Relaxed structures from a DFT study of interstitial B at the 30° Shockley partial in Si (Fd-3m)

They can include metastable forms and reference structures, such as a clean host or a free molecule. Learned potentials proposed many of the starting structures, and made any amorphous part.

The defect in the dipole's cell (BSi576, charge +1), relaxed in r2SCAN:
577
Lattice="20.5541 -18.8822 0.9265 19.5229 18.8822 -0.7957 0 0 15.3992" pbc="T T T"
Si 11.993 9.025 -0.321
Si 27.567 9.822 -0.267
Si 16.501 5.885 -0.154
Si 25.381 6.673 -0.17
Si 25.361 9.022 -0.182
Si 14.234 9.803 -0.208
Si 14.263 12.171 -0.189
Si 16.552 3.529 -0.086
Si 23.226 3.53 -0.066
Si 23.172 5.882 -0.122
Si 18.726 6.666 -0.124
Si 18.708 9.023 -0.142
Si 20.931 9.805 -0.136
Si 20.94 12.161 -0.11
Si 16.504 12.949 -0.12
Si 23.159 12.948 -0.134
Si 23.194 15.304 -0.07
Si 21.019 2.74 -0.044
Si 16.566 15.308 -0.046
Si 18.807 16.104 -0.021
Si 12.38 -0.411 0.141
Si 18.919 -0.398 0.081
Si 14.553 0.388 0.068
Si 21.124 0.387 0.062
Si 12.422 -2.779 0.265
Si 25.746 -2.751 0.262
Si 28.084 -6.666 0.405
Si 10.288 -6.034 0.434
Si 10.283 -3.726 0.435
Si 30.321 -5.846 0.506
Si 30.327 -3.456 0.456
Si 8.048 -6.727 0.553
Si 5.877 -2.774 0.668
Si 32.596 -2.713 0.813
Si 5.952 -0.393 0.84
Si 3.789 0.409 0.929
Si 39.572 -0.412 1.064
Si 37.389 0.399 1.129
Si 32.822 -0.365 1.237
Si 4.066 2.763 1.159
Si 6.334 3.527 1.241
Si 6.377 5.892 1.317
Si 33.114 3.625 1.434
Si 33.135 5.962 1.479
Si 8.627 6.644 1.517
Si 28.684 6.747 1.635
Si 28.682 9.079 1.643
Si 10.876 9.834 1.577
Si 9.182 -0.624 1.717
Si 10.95 2.692 1.68
Si 30.907 2.891 1.669
Si 13.137 5.876 1.679
Si 26.497 5.904 1.748
Si 15.36 9.022 1.729
Si 13.175 3.513 1.761
Si 26.539 3.551 1.805
Si 19.842 5.882 1.812
Si 15.369 6.662 1.755
Si 22.059 6.665 1.803
Si 22.037 9.018 1.788
Si 17.592 9.805 1.78
Si 24.252 9.801 1.752
Si 24.252 12.15 1.775
Si 17.612 12.163 1.806
Si 19.841 12.949 1.825
Si 17.681 2.743 1.863
Si 24.343 2.747 1.864
Si 19.898 3.527 1.871
Si 19.894 15.305 1.895
Si 22.118 16.104 1.88
Si 15.6 -0.399 2.042
Si 22.255 -0.402 1.992
Si 28.826 -0.382 1.971
Si 11.244 0.366 2.037
Si 17.807 0.391 2.005
Si 24.451 0.393 1.969
Si 17.979 -16.114 2.098
Si 20.201 -15.316 2.077
Si 20.245 -12.959 2.15
Si 20.175 -3.537 2.115
Si 15.727 -2.752 2.128
Si 22.391 -2.754 2.123
Si 22.474 -12.178 2.167
Si 15.825 -12.149 2.205
Si 15.824 -9.801 2.23
Si 22.488 -9.819 2.196
Si 18.04 -9.023 2.192
Si 24.72 -9.042 2.244
Si 18.015 -6.671 2.18
Si 24.707 -6.681 2.223
Si 13.571 -5.901 2.243
Si 20.232 -5.89 2.171
Si 13.528 -3.549 2.192
Si 26.897 -3.531 2.223
Si 30.889 0.622 2.24
Si 26.938 -5.894 2.302
Si 9.168 -2.884 2.327
Si 29.122 -2.71 2.307
Si 29.2 -9.856 2.401
Si 11.385 -9.054 2.351
Si 11.375 -6.718 2.372
Si 31.451 -6.667 2.461
Si 6.941 -5.956 2.499
Si 6.959 -3.617 2.545
Si 33.7 -5.911 2.647
Si 33.751 -3.546 2.714
Si 7.247 0.363 2.697
Si 36.018 -2.776 2.808
Si 2.736 -0.41 2.852
Si 0.556 0.4 2.9
Si 36.304 -0.423 3.029
Si 34.144 0.391 3.061
Si 7.476 2.703 3.151
Si 34.21 2.768 3.292
Si 32.026 6.728 3.422
Si 9.747 3.429 3.536
Si 9.752 5.82 3.476
Si 11.993 9.023 3.529
Si 29.79 3.726 3.557
Si 29.788 6.035 3.552
Si 11.988 6.643 3.576
Si 14.233 9.803 3.64
Si 27.575 9.825 3.594
Si 14.319 2.735 3.729
Si 27.654 2.772 3.725
Si 16.496 5.882 3.699
Si 23.178 5.885 3.729
Si 18.721 6.666 3.73
Si 25.387 6.679 3.681
Si 18.706 9.024 3.712
Si 25.365 9.029 3.669
Si 20.93 9.807 3.717
Si 14.26 12.169 3.654
Si 20.944 12.164 3.744
Si 16.499 12.947 3.732
Si 23.167 12.951 3.718
Si 21.024 2.743 3.807
Si 16.545 3.525 3.768
Si 23.231 3.532 3.785
Si 16.558 15.305 3.803
Si 23.214 15.308 3.781
Si 18.796 16.103 3.831
Si 18.953 -0.396 3.927
Si 25.527 -0.399 3.926
Si 14.441 0.386 3.949
Si 21.155 0.39 3.913
Si 27.7 0.405 3.865
Si 21.287 -16.115 3.992
Si 16.892 -15.308 4.039
Si 23.525 -15.321 4.019
Si 19.056 -2.749 4.03
Si 12.227 -0.428 4.047
Si 16.922 -12.952 4.108
Si 23.58 -12.962 4.094
Si 19.142 -12.168 4.083
Si 19.148 -9.812 4.113
Si 21.371 -9.033 4.118
Si 21.35 -6.677 4.104
Si 16.904 -5.89 4.106
Si 23.576 -5.899 4.132
Si 16.849 -3.538 4.053
Si 23.523 -3.543 4.068
Si 12.416 -2.773 4.123
Si 25.743 -2.748 4.11
Si 25.821 -12.189 4.16
Si 12.509 -9.824 4.243
Si 25.844 -9.822 4.182
Si 14.714 -9.023 4.164
Si 14.693 -6.675 4.156
Si 28.084 -9.044 4.298
Si 28.092 -6.665 4.251
Si 10.243 -5.909 4.293
Si 30.33 -5.847 4.346
Si 10.224 -3.549 4.3
Si 30.346 -3.459 4.284
Si 8.043 -6.714 4.411
Si 5.917 -2.795 4.515
Si 32.635 -2.746 4.63
Si 6.125 -0.432 4.641
Si 30.947 0.613 4.704
Si 3.915 0.389 4.753
Si 33.006 -0.411 4.928
Si 39.527 -0.412 4.935
Si 37.351 0.397 4.991
Si 4.083 2.753 5.003
Si 6.346 3.517 5.077
Si 33.139 3.625 5.234
Si 6.384 5.885 5.16
Si 33.144 5.96 5.316
Si 30.945 2.864 5.37
Si 8.63 6.641 5.363
Si 10.874 9.835 5.426
Si 10.922 2.679 5.545
Si 13.127 5.867 5.533
Si 28.692 6.733 5.51
Si 28.687 9.067 5.508
Si 13.159 3.499 5.616
Si 26.541 3.549 5.647
Si 26.499 5.902 5.601
Si 15.361 6.659 5.608
Si 15.355 9.022 5.58
Si 22.037 9.016 5.639
Si 17.587 9.807 5.633
Si 24.252 9.798 5.605
Si 24.249 12.146 5.632
Si 29.005 -0.356 5.706
Si 17.686 2.744 5.712
Si 24.345 2.746 5.717
Si 19.901 3.528 5.721
Si 19.845 5.882 5.661
Si 22.061 6.664 5.653
Si 17.608 12.168 5.66
Si 19.838 12.953 5.676
Si 19.89 15.311 5.744
Si 22.118 16.107 5.725
Si 15.631 -0.4 5.849
Si 17.827 0.392 5.83
Si 24.454 0.392 5.848
Si 17.969 -16.115 5.944
Si 20.192 -15.315 5.93
Si 22.255 -0.402 5.865
Si 20.241 -12.958 6
Si 22.47 -12.173 6.018
Si 15.831 -12.147 6.045
Si 22.489 -9.814 6.046
Si 18.042 -9.022 6.043
Si 18.015 -6.67 6.033
Si 20.233 -5.89 6.023
Si 13.534 -3.554 6.041
Si 20.176 -3.536 5.967
Si 15.731 -2.753 5.971
Si 22.393 -2.754 5.975
Si 11.09 0.348 5.988
Si 15.826 -9.8 6.078
Si 24.722 -9.035 6.094
Si 24.715 -6.672 6.071
Si 13.576 -5.905 6.085
Si 26.95 -5.882 6.145
Si 26.919 -3.514 6.064
Si 29.155 -2.693 6.129
Si 29.201 -9.858 6.249
Si 11.387 -9.06 6.173
Si 11.378 -6.725 6.172
Si 31.446 -6.666 6.31
Si 9.143 -2.873 6.307
Si 6.935 -5.959 6.362
Si 6.942 -3.622 6.429
Si 33.698 -5.923 6.495
Si 33.75 -3.564 6.557
Si 36.005 -2.776 6.656
Si 2.756 -0.405 6.668
Si 0.553 0.397 6.737
Si 7.091 0.393 6.651
Si 36.227 -0.417 6.885
Si 34.063 0.428 6.851
Si 9.142 -0.621 6.962
Si 7.448 2.722 7.021
Si 34.183 2.783 7.125
Si 9.745 5.827 7.33
Si 32.03 6.727 7.261
Si 9.732 3.44 7.392
Si 29.846 3.564 7.359
Si 29.831 5.921 7.386
Si 11.983 6.647 7.428
Si 11.991 9.026 7.379
Si 27.57 9.816 7.446
Si 16.5 5.887 7.548
Si 25.385 6.669 7.532
Si 25.363 9.018 7.52
Si 14.231 9.806 7.493
Si 14.256 12.173 7.509
Si 14.331 2.735 7.575
Si 27.665 2.766 7.563
Si 16.551 3.531 7.616
Si 23.232 3.529 7.636
Si 23.175 5.881 7.58
Si 18.724 6.667 7.578
Si 18.706 9.024 7.561
Si 20.929 9.806 7.567
Si 20.938 12.163 7.594
Si 23.157 12.949 7.569
Si 16.494 12.959 7.586
Si 23.192 15.305 7.634
Si 25.655 -0.396 7.746
Si 27.874 0.421 7.656
Si 21.023 2.74 7.659
Si 16.548 15.323 7.658
Si 18.791 16.108 7.684
Si 21.285 -16.118 7.838
Si 12.379 -0.411 7.841
Si 18.919 -0.398 7.785
Si 14.551 0.388 7.769
Si 21.126 0.386 7.769
Si 16.876 -15.309 7.884
Si 23.527 -15.327 7.861
Si 23.579 -12.967 7.939
Si 19.138 -12.169 7.933
Si 16.842 -3.536 7.905
Si 23.535 -3.536 7.915
Si 19.05 -2.751 7.88
Si 16.917 -12.953 7.955
Si 25.823 -12.197 8.005
Si 19.149 -9.813 7.962
Si 25.844 -9.828 8.029
Si 14.71 -9.029 8.013
Si 21.373 -9.031 7.968
Si 14.684 -6.68 8.008
Si 21.357 -6.674 7.952
Si 16.895 -5.89 7.957
Si 23.584 -5.893 7.98
Si 12.422 -2.779 7.966
Si 25.763 -2.747 7.953
Si 12.495 -9.81 8.091
Si 28.083 -9.047 8.146
Si 28.087 -6.666 8.099
Si 10.288 -6.035 8.136
Si 10.284 -3.726 8.136
Si 30.329 -3.456 8.127
Si 30.322 -5.846 8.196
Si 8.05 -6.732 8.261
Si 5.875 -2.773 8.372
Si 32.612 -2.761 8.459
Si 5.95 -0.392 8.547
Si 3.785 0.409 8.64
Si 32.923 -0.42 8.675
Si 39.497 -0.405 8.792
Si 37.281 0.396 8.857
Si 4.063 2.763 8.861
Si 6.332 3.528 8.942
Si 6.376 5.892 9.018
Si 33.128 3.626 9.089
Si 33.142 5.965 9.163
Si 8.625 6.644 9.217
Si 30.928 2.902 9.313
Si 28.712 6.696 9.328
Si 28.695 9.041 9.343
Si 10.872 9.835 9.277
Si 9.185 -0.624 9.417
Si 10.95 2.693 9.38
Si 13.136 5.878 9.379
Si 26.509 5.893 9.445
Si 15.357 9.028 9.432
Si 13.174 3.515 9.461
Si 26.559 3.54 9.499
Si 19.843 5.88 9.512
Si 15.367 6.666 9.457
Si 22.06 6.663 9.503
Si 22.038 9.016 9.488
Si 17.588 9.809 9.482
Si 24.253 9.799 9.452
Si 24.254 12.147 9.475
Si 17.605 12.169 9.508
Si 19.835 12.953 9.527
Si 31.041 0.58 9.626
Si 17.681 2.742 9.563
Si 24.359 2.742 9.561
Si 19.899 3.526 9.57
Si 19.883 15.31 9.597
Si 22.109 16.106 9.582
Si 15.598 -0.401 9.742
Si 22.283 -0.402 9.684
Si 28.9 -0.366 9.667
Si 11.245 0.367 9.738
Si 17.804 0.39 9.705
Si 24.494 0.389 9.651
Si 17.954 -16.118 9.789
Si 20.185 -15.323 9.777
Si 20.236 -12.964 9.849
Si 20.18 -3.536 9.813
Si 15.726 -2.754 9.828
Si 22.399 -2.754 9.819
Si 15.83 -12.151 9.896
Si 22.468 -12.18 9.866
Si 15.825 -9.802 9.927
Si 22.486 -9.82 9.895
Si 18.041 -9.023 9.89
Si 24.72 -9.041 9.943
Si 18.017 -6.671 9.878
Si 24.711 -6.678 9.921
Si 13.571 -5.906 9.942
Si 20.235 -5.89 9.869
Si 13.527 -3.552 9.892
Si 26.909 -3.526 9.917
Si 11.388 -9.065 10.048
Si 26.944 -5.891 9.998
Si 9.169 -2.884 10.027
Si 29.138 -2.705 9.988
Si 29.198 -9.856 10.1
Si 11.376 -6.726 10.071
Si 31.441 -6.664 10.159
Si 6.942 -5.956 10.2
Si 6.96 -3.618 10.245
Si 33.689 -5.912 10.349
Si 33.733 -3.545 10.403
Si 7.254 0.365 10.395
Si 35.983 -2.756 10.517
Si 2.712 -0.408 10.555
Si 0.521 0.4 10.606
Si 33.861 0.42 10.701
Si 36.124 -0.386 10.79
Si 7.477 2.705 10.85
Si 34.16 2.804 10.993
Si 32.031 6.709 11.117
Si 9.748 3.431 11.236
Si 9.752 5.822 11.176
Si 11.991 9.027 11.23
Si 29.825 3.63 11.272
Si 29.807 5.965 11.257
Si 11.987 6.646 11.277
Si 14.229 9.811 11.343
Si 27.581 9.811 11.285
Si 14.319 2.735 11.427
Si 27.659 2.767 11.434
Si 16.495 5.882 11.398
Si 23.183 5.881 11.425
Si 18.721 6.665 11.427
Si 25.394 6.673 11.376
Si 18.706 9.022 11.408
Si 25.369 9.023 11.366
Si 20.93 9.806 11.415
Si 14.251 12.182 11.361
Si 20.945 12.164 11.439
Si 16.491 12.958 11.432
Si 23.167 12.95 11.415
B 31.763 0.513 11.45
Si 21.029 2.74 11.503
Si 16.545 3.524 11.467
Si 23.238 3.527 11.48
Si 16.539 15.32 11.507
Si 23.214 15.308 11.477
Si 18.781 16.107 11.533
Si 18.958 -0.398 11.62
Si 25.562 -0.402 11.616
Si 14.44 0.385 11.649
Si 21.163 0.387 11.601
Si 27.748 0.411 11.558
Si 21.274 -16.116 11.693
Si 16.876 -15.324 11.74
Si 23.517 -15.323 11.719
Si 19.057 -2.751 11.727
Si 12.227 -0.429 11.746
Si 16.906 -12.959 11.81
Si 23.574 -12.964 11.793
Si 19.132 -12.178 11.783
Si 19.142 -9.818 11.812
Si 21.368 -9.037 11.817
Si 21.349 -6.679 11.802
Si 16.903 -5.893 11.804
Si 23.576 -5.901 11.831
Si 16.849 -3.54 11.752
Si 23.526 -3.543 11.766
Si 12.416 -2.775 11.822
Si 25.749 -2.752 11.805
Si 25.817 -12.191 11.859
Si 12.508 -9.838 11.942
Si 25.841 -9.824 11.882
Si 14.713 -9.031 11.863
Si 14.692 -6.681 11.855
Si 28.081 -9.047 11.998
Si 28.083 -6.668 11.952
Si 10.245 -5.913 11.991
Si 30.321 -5.854 12.05
Si 10.225 -3.553 11.998
Si 30.31 -3.464 11.988
Si 8.046 -6.724 12.106
Si 5.917 -2.793 12.211
Si 32.603 -2.804 12.347
Si 6.13 -0.431 12.333
Si 3.921 0.391 12.44
Si 39.471 -0.406 12.636
Si 37.273 0.405 12.714
Si 4.083 2.754 12.699
Si 32.949 -0.512 12.85
Si 6.346 3.518 12.775
Si 6.385 5.886 12.858
Si 33.152 3.645 12.97
Si 33.142 5.979 13.031
Si 8.631 6.642 13.062
Si 10.873 9.837 13.127
Si 30.928 0.593 13.228
Si 10.923 2.679 13.244
Si 30.958 2.929 13.194
Si 13.127 5.867 13.232
Si 28.699 6.716 13.201
Si 28.689 9.055 13.199
Si 13.159 3.499 13.315
Si 26.5 5.9 13.3
Si 15.361 6.658 13.305
Si 22.062 6.662 13.348
Si 15.356 9.022 13.278
Si 22.038 9.015 13.335
Si 17.588 9.805 13.328
Si 24.253 9.797 13.3
Si 24.25 12.145 13.327
Si 17.686 2.743 13.408
Si 24.345 2.744 13.416
Si 19.902 3.526 13.416
Si 26.541 3.549 13.354
Si 19.846 5.88 13.357
Si 17.61 12.166 13.351
Si 19.84 12.951 13.371
Si 19.893 15.309 13.436
Si 22.121 16.107 13.419
Si 15.633 -0.401 13.546
Si 28.852 -0.405 13.499
Si 17.83 0.391 13.525
Si 24.453 0.39 13.531
Si 20.182 -15.318 13.631
Si 22.254 -0.403 13.553
Si 17.952 -16.113 13.653
Si 20.234 -12.961 13.701
Si 22.465 -12.176 13.718
Si 22.484 -9.817 13.746
Si 18.042 -9.022 13.743
Si 18.015 -6.67 13.732
Si 20.233 -5.891 13.721
Si 13.534 -3.555 13.74
Si 20.176 -3.537 13.665
Si 15.732 -2.755 13.669
Si 22.393 -2.755 13.672
Si 11.091 0.347 13.687
Si 15.833 -12.144 13.753
Si 15.826 -9.797 13.78
Si 24.718 -9.04 13.795
Si 24.707 -6.678 13.772
Si 13.576 -5.908 13.784
Si 26.94 -5.894 13.85
Si 26.897 -3.529 13.771
Si 29.2 -9.857 13.95
Si 11.388 -9.067 13.871
Si 11.379 -6.729 13.87
Si 29.134 -2.727 13.86
Si 31.441 -6.662 14.016
Si 9.143 -2.873 14.004
Si 6.936 -5.959 14.053
Si 6.943 -3.622 14.122
Si 33.691 -5.911 14.211
Si 33.739 -3.541 14.304
Si 2.769 -0.405 14.346
Si 7.093 0.394 14.345
Si 35.999 -2.765 14.374
Si 0.573 0.399 14.405
Si 36.194 -0.404 14.646
Si 9.143 -0.621 14.659
Si 7.449 2.723 14.719
Si 34.014 0.459 14.755
Si 34.181 2.815 14.872
Si 9.746 5.827 15.03
Si 32.024 6.735 14.979
Si 9.733 3.439 15.091
Si 29.82 3.62 15.146
Si 29.812 5.964 15.113
Si 11.985 6.646 15.127
Si 14.332 2.735 15.273
Si 27.65 2.77 15.278
Si 27.771 0.415 15.411
Si 21.289 -16.117 15.534
Si 25.58 -0.401 15.465
Si 16.884 -15.304 15.602
Si 23.53 -15.325 15.558
Si 23.581 -12.966 15.637
Si 19.138 -12.169 15.636
Si 16.842 -3.535 15.604
Si 23.523 -3.541 15.617
Si 19.05 -2.751 15.579
Si 16.916 -12.948 15.665
Si 25.824 -12.197 15.704
Si 19.147 -9.813 15.664
Si 25.843 -9.828 15.729
Si 14.709 -9.026 15.715
Si 21.371 -9.033 15.669
Si 14.684 -6.677 15.708
Si 21.352 -6.676 15.653
Si 16.895 -5.889 15.656
Si 23.577 -5.898 15.682
Si 12.494 -9.804 15.796
Si 28.082 -9.047 15.848
